Relaxed structures from a DFT study of a neutral S atom on P's site in clean InP(001)-2×4 with mixed dimers

They can include metastable forms and reference structures, such as a clean host or a free molecule. Learned potentials proposed many of the starting structures, and made any amorphous part.

A slab (H24In82P81S, net moment 1 μB), relaxed in r2SCAN+rVV10 with the first 56 atoms held:
188
Lattice="16.6476 0 0 0 16.6476 0 0 0 27.5" pbc="T T F"
H 0.994 0 6
H 3.168 0 6
H 7.33 0 6
H 9.317 0 6
H 11.492 0 6
H 15.654 0 6
H 3.168 4.162 6
H 5.155 4.162 6
H 7.33 4.162 6
H 11.492 4.162 6
H 13.479 4.162 6
H 15.654 4.162 6
H 0.994 8.324 6
H 3.168 8.324 6
H 7.33 8.324 6
H 9.317 8.324 6
H 11.492 8.324 6
H 15.654 8.324 6
H 3.168 12.486 6
H 5.155 12.486 6
H 7.33 12.486 6
H 11.492 12.486 6
H 13.479 12.486 6
H 15.654 12.486 6
P 2.081 0 6.929
P 6.243 0 6.929
P 10.405 0 6.929
P 14.567 0 6.929
P 2.081 4.162 6.929
P 6.243 4.162 6.929
P 10.405 4.162 6.929
P 14.567 4.162 6.929
P 2.081 8.324 6.929
P 6.243 8.324 6.929
P 10.405 8.324 6.929
P 14.567 8.324 6.929
P 2.081 12.486 6.929
P 6.243 12.486 6.929
P 10.405 12.486 6.929
P 14.567 12.486 6.929
In 2.081 2.081 8.4
In 6.243 2.081 8.4
In 10.405 2.081 8.4
In 14.567 2.081 8.4
In 2.081 6.243 8.4
In 6.243 6.243 8.4
In 10.405 6.243 8.4
In 14.567 6.243 8.4
In 2.081 10.405 8.4
In 6.243 10.405 8.4
In 10.405 10.405 8.4
In 14.567 10.405 8.4
In 2.081 14.567 8.4
In 6.243 14.567 8.4
In 10.405 14.567 8.4
In 14.567 14.567 8.4
P 4.173 2.046 9.877
P 12.516 2.046 9.879
P 0.021 2.1 9.868
P 8.344 2.111 9.869
P 0.02 6.216 9.865
P 8.344 6.214 9.868
P 4.175 6.28 9.879
P 12.514 6.279 9.88
P 0.021 10.434 9.868
P 4.173 10.368 9.877
P 8.344 10.434 9.869
P 12.515 10.369 9.878
P 0.02 14.539 9.867
P 8.344 14.538 9.867
P 4.176 14.604 9.876
P 12.512 14.603 9.878
In 8.371 -0.001 11.313
In 0.093 4.159 11.346
In 4.189 4.162 11.314
In 12.549 4.162 11.316
In 0.044 8.324 11.304
In 8.371 8.323 11.313
In 4.188 12.486 11.313
In 12.552 12.486 11.316
In 0.044 16.642 11.323
In 4.236 0.001 11.397
In 12.6 0.001 11.398
In 8.419 4.164 11.37
In 4.239 8.325 11.398
In 12.598 8.325 11.398
In 0.092 12.488 11.364
In 8.42 12.488 11.369
P 6.323 0.006 12.831
P 10.464 0.007 12.788
P 14.66 4.149 12.803
P 2.127 4.153 12.846
P 6.285 4.16 12.768
P 10.501 4.156 12.814
P 2.099 8.329 12.83
P 6.322 8.33 12.835
P 10.465 8.332 12.79
P 2.139 12.49 12.843
P 6.286 12.484 12.764
P 10.5 12.482 12.812
P 14.647 12.486 12.803
P 2.112 16.638 12.829
P 14.688 8.332 12.875
P 14.674 16.642 12.875
In 2.102 2.069 14.314
In 6.329 2.105 14.276
In 10.465 2.077 14.284
In 14.662 2.096 14.325
In 2.148 6.241 14.283
In 6.291 6.222 14.261
In 10.491 6.247 14.258
In 14.627 6.215 14.277
In 2.101 10.416 14.315
In 6.328 10.433 14.275
In 10.463 10.405 14.283
In 14.663 10.441 14.326
In 6.294 14.546 14.258
In 14.683 14.536 14.328
In 2.102 14.561 14.332
In 10.491 14.572 14.258
P 4.217 2.103 15.708
P 12.56 2.121 15.732
P 8.391 6.225 15.684
P 12.579 6.215 15.741
P 4.217 10.431 15.707
P 12.559 10.401 15.73
P 4.214 14.542 15.738
P 8.391 14.549 15.68
P 12.574 14.541 15.732
P 8.393 2.13 15.755
P 4.2 6.222 15.751
P 8.391 10.444 15.754
P 0.066 2.098 15.86
S 0.064 6.23 15.891
P 0.065 10.409 15.863
P 0.07 14.549 15.892
In 4.195 0.015 17.141
In 12.601 0.013 17.135
In 8.398 8.302 17.148
In 4.194 8.352 17.146
In 8.394 16.631 17.133
In 4.244 4.136 17.235
In 12.605 8.303 17.183
In 4.244 12.468 17.233
In 8.399 12.539 17.237
In 12.532 12.463 17.221
In 8.411 4.221 17.253
In 12.541 4.174 17.273
In 0.067 0.005 17.379
In 0.075 12.473 17.424
In 0.041 4.051 17.517
In 0.032 8.429 17.485
P 10.497 16.578 18.546
P 6.289 8.239 18.56
P 10.491 8.233 18.572
P 6.294 16.58 18.557
P 6.336 4.231 18.727
P 6.339 12.534 18.729
P 10.451 12.535 18.726
P 14.586 0.044 18.835
P 2.207 0.061 18.832
P 10.451 4.239 18.754
P 2.215 8.366 18.834
P 2.225 4.12 18.884
P 14.543 4.163 18.892
P 14.55 8.289 18.864
P 2.219 12.421 18.885
P 14.57 12.42 18.867
In 3.236 14.582 19.823
In 13.555 14.569 19.827
In 3.269 6.261 19.877
In 6.525 2.026 20.013
In 10.355 2.019 20.028
In 3.465 2.059 20.029
In 13.373 2.081 19.981
In 6.54 10.324 20.019
In 10.352 10.332 20.036
In 13.369 10.344 19.979
In 3.473 10.379 20.037
In 10.934 6.288 20.348
In 6.051 14.609 20.322
In 10.744 14.607 20.304
In 13.873 6.239 20.422
In 6.114 6.293 20.374
In 8.543 7.427 21.332
In 8.407 15.779 21.346
P 8.423 1.666 21.683
P 8.429 9.976 21.69

A slab (H24In82P81S, net moment 1 μB), relaxed in r2SCAN+rVV10 with the first 56 atoms held:
188
Lattice="16.6476 0 0 0 16.6476 0 0 0 27.5" pbc="T T F"
H 0.994 0 6
H 3.168 0 6
H 7.33 0 6
H 9.317 0 6
H 11.492 0 6
H 15.654 0 6
H 3.168 4.162 6
H 5.155 4.162 6
H 7.33 4.162 6
H 11.492 4.162 6
H 13.479 4.162 6
H 15.654 4.162 6
H 0.994 8.324 6
H 3.168 8.324 6
H 7.33 8.324 6
H 9.317 8.324 6
H 11.492 8.324 6
H 15.654 8.324 6
H 3.168 12.486 6
H 5.155 12.486 6
H 7.33 12.486 6
H 11.492 12.486 6
H 13.479 12.486 6
H 15.654 12.486 6
P 2.081 0 6.929
P 6.243 0 6.929
P 10.405 0 6.929
P 14.567 0 6.929
P 2.081 4.162 6.929
P 6.243 4.162 6.929
P 10.405 4.162 6.929
P 14.567 4.162 6.929
P 2.081 8.324 6.929
P 6.243 8.324 6.929
P 10.405 8.324 6.929
P 14.567 8.324 6.929
P 2.081 12.486 6.929
P 6.243 12.486 6.929
P 10.405 12.486 6.929
P 14.567 12.486 6.929
In 2.081 2.081 8.4
In 6.243 2.081 8.4
In 10.405 2.081 8.4
In 14.567 2.081 8.4
In 2.081 6.243 8.4
In 6.243 6.243 8.4
In 10.405 6.243 8.4
In 14.567 6.243 8.4
In 2.081 10.405 8.4
In 6.243 10.405 8.4
In 10.405 10.405 8.4
In 14.567 10.405 8.4
In 2.081 14.567 8.4
In 6.243 14.567 8.4
In 10.405 14.567 8.4
In 14.567 14.567 8.4
P 4.175 2.04 9.872
P 12.513 2.044 9.872
P 0.021 2.104 9.868
P 8.343 2.109 9.866
P 0.023 6.216 9.867
P 8.336 6.203 9.876
P 4.186 6.267 9.885
P 12.51 6.281 9.878
P 0.023 10.43 9.871
P 4.184 10.38 9.884
P 8.336 10.448 9.877
P 12.512 10.371 9.876
P 0.021 14.54 9.863
P 8.343 14.539 9.864
P 4.177 14.604 9.874
P 12.511 14.602 9.875
In 8.371 -0.001 11.318
In 4.165 4.143 11.322
In 12.562 4.158 11.31
In 0.042 8.321 11.319
In 8.446 8.325 11.268
In 4.164 12.5 11.327
In 12.563 12.488 11.316
In 0.044 16.642 11.322
In 4.225 -0.001 11.403
In 12.605 0.001 11.395
In 8.433 4.148 11.379
In 0.089 4.16 11.36
In 4.157 8.325 11.364
In 12.61 8.328 11.395
In 0.09 12.491 11.362
In 8.432 12.506 11.381
P 6.282 4.16 12.747
P 6.283 12.484 12.75
P 6.318 0.002 12.825
P 10.468 0.005 12.782
P 2.129 4.163 12.848
P 10.512 4.154 12.809
P 14.647 4.168 12.8
S 6.321 8.331 12.82
P 10.467 8.333 12.803
P 10.51 12.49 12.811
P 14.65 12.49 12.804
P 2.106 16.633 12.832
P 2.104 8.316 12.856
P 14.677 8.32 12.878
P 2.127 12.494 12.853
P 14.673 16.638 12.871
In 2.085 2.073 14.311
In 6.313 2.099 14.276
In 10.463 2.073 14.278
In 14.683 2.105 14.303
In 6.278 6.146 14.316
In 2.085 6.224 14.349
In 10.5 6.235 14.26
In 14.686 6.213 14.336
In 2.071 10.419 14.329
In 10.467 10.42 14.284
In 14.699 10.435 14.32
In 6.311 10.511 14.338
In 6.28 14.55 14.274
In 14.687 14.537 14.338
In 10.492 14.578 14.267
In 2.098 14.565 14.353
P 4.205 2.103 15.701
P 8.387 2.126 15.737
P 12.57 2.103 15.706
P 8.395 6.25 15.666
P 12.572 6.227 15.738
P 4.2 6.257 15.746
P 4.196 10.41 15.708
P 8.395 10.432 15.749
P 12.574 10.427 15.704
P 8.389 14.537 15.673
P 12.572 14.537 15.738
P 4.21 14.512 15.752
P 0.057 2.091 15.865
P 0.059 6.229 15.909
P 0.061 10.414 15.896
P 0.063 14.55 15.907
In 4.189 0.004 17.13
In 12.6 0.012 17.139
In 8.381 16.624 17.122
In 4.241 4.148 17.219
In 12.524 4.146 17.226
In 8.382 4.219 17.225
In 8.361 8.308 17.175
In 12.605 8.349 17.15
In 4.19 8.368 17.211
In 12.533 12.46 17.238
In 4.237 12.43 17.283
In 8.364 12.537 17.261
In 0.058 0.014 17.383
In 0.062 4.139 17.424
In 0.091 8.326 17.422
In 0.096 12.479 17.458
P 10.491 8.266 18.545
P 6.289 16.579 18.542
P 10.486 16.577 18.533
P 6.291 8.277 18.592
P 6.33 4.22 18.713
P 10.432 4.221 18.717
P 6.331 12.489 18.75
P 10.437 12.523 18.726
P 2.203 0.063 18.824
P 14.572 0.056 18.847
P 14.575 8.386 18.846
P 2.215 4.102 18.867
P 14.552 4.109 18.876
P 2.215 8.432 18.864
P 2.226 12.378 18.902
P 14.562 12.419 18.876
In 3.197 6.282 19.805
In 13.523 6.267 19.829
In 3.195 14.556 19.796
In 13.536 14.568 19.822
In 6.477 2.016 20.017
In 10.29 2.01 20.017
In 3.459 2.059 20.009
In 13.31 2.064 20.007
In 10.221 10.331 20.048
In 13.307 10.385 20.071
In 6.255 10.323 20.194
In 6.003 6.285 20.316
In 10.699 6.3 20.318
In 6.006 14.589 20.28
In 10.717 14.609 20.308
In 3.191 10.382 20.545
In 8.346 15.76 21.326
In 8.339 7.469 21.358
P 8.383 1.652 21.681
P 8.347 9.987 21.715

A slab (H24In82P81S, net moment 1 μB), relaxed in r2SCAN+rVV10 with the first 56 atoms held:
188
Lattice="16.6476 0 0 0 16.6476 0 0 0 27.5" pbc="T T F"
H 0.994 0 6
H 3.168 0 6
H 7.33 0 6
H 9.317 0 6
H 11.492 0 6
H 15.654 0 6
H 3.168 4.162 6
H 5.155 4.162 6
H 7.33 4.162 6
H 11.492 4.162 6
H 13.479 4.162 6
H 15.654 4.162 6
H 0.994 8.324 6
H 3.168 8.324 6
H 7.33 8.324 6
H 9.317 8.324 6
H 11.492 8.324 6
H 15.654 8.324 6
H 3.168 12.486 6
H 5.155 12.486 6
H 7.33 12.486 6
H 11.492 12.486 6
H 13.479 12.486 6
H 15.654 12.486 6
P 2.081 0 6.929
P 6.243 0 6.929
P 10.405 0 6.929
P 14.567 0 6.929
P 2.081 4.162 6.929
P 6.243 4.162 6.929
P 10.405 4.162 6.929
P 14.567 4.162 6.929
P 2.081 8.324 6.929
P 6.243 8.324 6.929
P 10.405 8.324 6.929
P 14.567 8.324 6.929
P 2.081 12.486 6.929
P 6.243 12.486 6.929
P 10.405 12.486 6.929
P 14.567 12.486 6.929
In 2.081 2.081 8.4
In 6.243 2.081 8.4
In 10.405 2.081 8.4
In 14.567 2.081 8.4
In 2.081 6.243 8.4
In 6.243 6.243 8.4
In 10.405 6.243 8.4
In 14.567 6.243 8.4
In 2.081 10.405 8.4
In 6.243 10.405 8.4
In 10.405 10.405 8.4
In 14.567 10.405 8.4
In 2.081 14.567 8.4
In 6.243 14.567 8.4
In 10.405 14.567 8.4
In 14.567 14.567 8.4
P 4.174 2.041 9.873
P 12.514 2.043 9.872
P 0.021 2.103 9.868
P 8.343 2.11 9.867
P 0.031 6.207 9.876
P 8.342 6.213 9.868
P 4.166 6.268 9.884
P 12.515 6.28 9.878
P 0.032 10.439 9.88
P 4.165 10.381 9.882
P 8.342 10.436 9.869
P 12.517 10.37 9.877
P 0.021 14.541 9.863
P 8.343 14.538 9.864
P 4.175 14.604 9.875
P 12.512 14.602 9.875
In 4.199 4.145 11.322
In 12.548 4.157 11.31
In 8.374 8.323 11.313
In 16.621 8.321 11.284
In 4.198 12.5 11.327
In 12.55 12.488 11.316
In 0.042 16.642 11.326
In 8.37 16.646 11.315
In 4.235 0 11.403
In 12.6 0 11.396
In 0.079 4.148 11.371
In 8.423 4.16 11.369
In 4.313 8.327 11.354
In 12.604 8.327 11.397
In 0.081 12.503 11.373
In 8.422 12.492 11.37
P 6.322 0.001 12.831
P 10.465 0.004 12.784
P 2.138 4.17 12.832
P 6.292 4.154 12.767
P 10.503 4.159 12.809
P 14.638 4.162 12.802
S 2.115 8.316 12.83
P 10.468 8.332 12.787
P 2.137 12.486 12.837
P 6.292 12.489 12.769
P 10.501 12.483 12.81
P 14.642 12.495 12.806
P 2.11 16.634 12.829
P 6.326 8.33 12.855
P 14.68 8.319 12.897
P 14.671 16.637 12.872
In 2.091 2.075 14.312
In 6.32 2.097 14.279
In 10.458 2.077 14.274
In 14.678 2.1 14.31
In 6.298 6.206 14.27
In 10.489 6.247 14.26
In 14.674 6.199 14.34
In 6.331 10.446 14.288
In 10.455 10.407 14.281
In 14.687 10.447 14.324
In 6.286 14.55 14.276
In 14.682 14.541 14.344
In 10.487 14.572 14.263
In 2.105 6.157 14.407
In 2.091 10.483 14.387
In 2.104 14.564 14.353
P 4.208 2.103 15.702
P 8.391 2.122 15.746
P 12.565 2.102 15.708
P 8.395 6.231 15.68
P 12.566 6.227 15.741
P 4.223 10.408 15.713
P 12.568 10.426 15.705
P 8.392 14.538 15.681
P 12.566 14.536 15.74
P 4.226 6.255 15.752
P 8.393 10.446 15.759
P 4.212 14.513 15.753
P 0.06 2.093 15.862
P 0.054 6.241 15.905
P 0.055 10.399 15.893
P 0.065 14.547 15.902
In 4.187 0.004 17.131
In 12.598 0.011 17.14
In 8.386 16.623 17.128
In 4.236 4.146 17.224
In 12.523 4.144 17.228
In 8.39 4.216 17.233
In 8.368 8.308 17.159
In 12.606 8.349 17.153
In 4.185 8.367 17.216
In 12.53 12.458 17.24
In 4.23 12.431 17.285
In 8.371 12.534 17.264
In 0.062 0.013 17.381
In 0.067 4.136 17.427
In 0.096 8.324 17.444
In 0.1 12.482 17.459
P 10.493 8.264 18.549
P 6.287 16.578 18.543
P 10.49 16.573 18.544
P 6.296 8.273 18.585
P 6.33 4.216 18.714
P 10.438 4.217 18.729
P 6.329 12.489 18.747
P 10.441 12.526 18.738
P 2.202 0.062 18.826
P 14.576 0.056 18.84
P 14.577 8.387 18.849
P 2.213 4.1 18.874
P 14.557 4.11 18.871
P 2.217 8.43 18.876
P 2.223 12.38 18.908
P 14.566 12.415 18.87
In 3.201 6.278 19.813
In 13.53 6.266 19.831
In 3.195 14.558 19.8
In 13.548 14.567 19.82
In 6.478 2.014 20.018
In 10.289 2.007 20.022
In 3.457 2.055 20.015
In 13.319 2.062 20.014
In 10.218 10.33 20.046
In 13.311 10.387 20.083
In 6.266 10.318 20.182
In 6.01 6.285 20.312
In 10.706 6.3 20.322
In 6.009 14.585 20.279
In 10.73 14.607 20.321
In 3.2 10.387 20.553
In 8.351 15.754 21.33
In 8.345 7.466 21.361
P 8.381 1.648 21.684
P 8.347 9.985 21.716
